Relaxed structures from a DFT study of a free-standing (001) film of 2 cation layers cut from tetragonal (P42/nmc) ZrO2; indexed on a 3.6 × 3.6 × 5.2 Å cell, with 2 H2O taken up on each face per 26 Å² cell

They can include metastable forms, forms that only their symmetry keeps from distorting, and reference structures, such as a clean host or a free molecule. Many lattices were held, and may come from another functional. Learned potentials proposed many of the starting structures, and made any amorphous part.

A film (8 H, 12 O and 4 Zr atoms), relaxed in r2SCAN+rVV10:
24
Lattice="5.0837 0 0 0 5.0837 0 0 0 20.4" pbc="T T F"
H 1.051 0.849 6.988
H 3.609 1.551 7.002
H 1.675 3.39 6.988
H 4.205 4.09 7.004
O 1.69 1.378 7.49
O 1.038 3.92 7.492
O 4.22 1.04 7.553
O 3.591 3.581 7.556
Zr 0.105 2.503 8.773
Zr 2.625 5.047 8.771
O 1.164 1.257 10.034
O 1.57 3.799 10.034
O 3.716 1.045 10.126
O 4.102 3.587 10.129
Zr 2.607 2.418 11.325
Zr 0.129 4.959 11.326
O 1.747 0.777 12.441
O 0.989 3.319 12.441
O 4.28 1.518 12.56
O 3.54 4.06 12.562
H 2.398 0.063 12.66
H 0.338 2.606 12.66
H 4.001 1.167 13.409
H 3.815 3.71 13.412

A film (8 H, 12 O and 4 Zr atoms), relaxed in r2SCAN+rVV10:
24
Lattice="5.0837 0 0 0 5.0837 0 0 0 20.7" pbc="T T F"
H 1.256 1.316 7.023
H 1.279 3.857 7.022
H 2.816 2.422 7.717
H 4.802 4.963 7.716
O 0.949 0.882 7.823
O 1.585 3.424 7.823
O 3.465 1.718 7.969
O 4.153 4.26 7.969
Zr 2.572 0.035 9.076
Zr 5.045 2.576 9.076
O 1.262 1.493 10.292
O 1.273 4.035 10.292
O 3.813 1.051 10.407
O 3.805 3.593 10.407
Zr 2.504 2.51 11.623
Zr 0.031 5.052 11.622
O 1.612 0.827 12.73
O 0.923 3.37 12.73
O 4.128 1.663 12.875
O 3.491 4.205 12.875
H 2.262 0.124 12.981
H 0.274 2.666 12.981
H 3.824 1.233 13.678
H 3.797 3.776 13.678

A film (8 H, 12 O and 4 Zr atoms), relaxed in r2SCAN+rVV10:
24
Lattice="5.0837 0 0 0 5.0837 0 0 0 20.7" pbc="T T F"
H 3.567 1.279 7.044
H 1.038 1.493 7
H 2.475 2.875 7.774
H 5.032 4.955 7.76
O 3.909 0.993 7.895
O 1.368 1.755 7.863
O 3.197 3.519 7.994
O 0.663 4.305 7.967
Zr 2.287 0.07 9.1
Zr 4.825 2.683 9.106
O 1.009 1.186 10.305
O 3.551 1.594 10.382
O 1.063 3.712 10.369
O 3.612 4.15 10.42
Zr 4.91 0.15 11.647
Zr 2.316 2.688 11.657
O 0.73 1.834 12.759
O 1.402 4.38 12.773
O 3.3 1 12.897
O 3.922 3.537 12.906
H 2.042 0.001 13.032
H 0.09 2.541 13.014
H 3.62 1.441 13.688
H 3.612 3.98 13.7

A film (8 H, 12 O and 4 Zr atoms), relaxed in r2SCAN+rVV10:
24
Lattice="5.0837 0 0 0 5.0837 0 0 0 20.7" pbc="T T F"
H 1.598 1.113 6.98
H 1.316 3.654 6.98
H 5.048 0.013 7.752
H 2.951 2.555 7.752
O 1.846 1.43 7.853
O 1.07 3.972 7.852
O 4.397 0.73 7.959
O 3.603 3.272 7.96
Zr 0.148 2.355 9.079
Zr 2.769 4.898 9.079
O 1.262 1.085 10.303
O 1.656 3.627 10.303
O 3.804 1.084 10.399
O 4.198 3.626 10.399
Zr 2.69 2.355 11.622
Zr 0.228 4.897 11.623
O 1.856 0.73 12.742
O 1.062 3.272 12.742
O 4.388 1.43 12.85
O 3.613 3.972 12.85
H 2.507 0.013 12.951
H 0.41 2.555 12.95
H 4.137 1.111 13.72
H 3.864 3.652 13.72
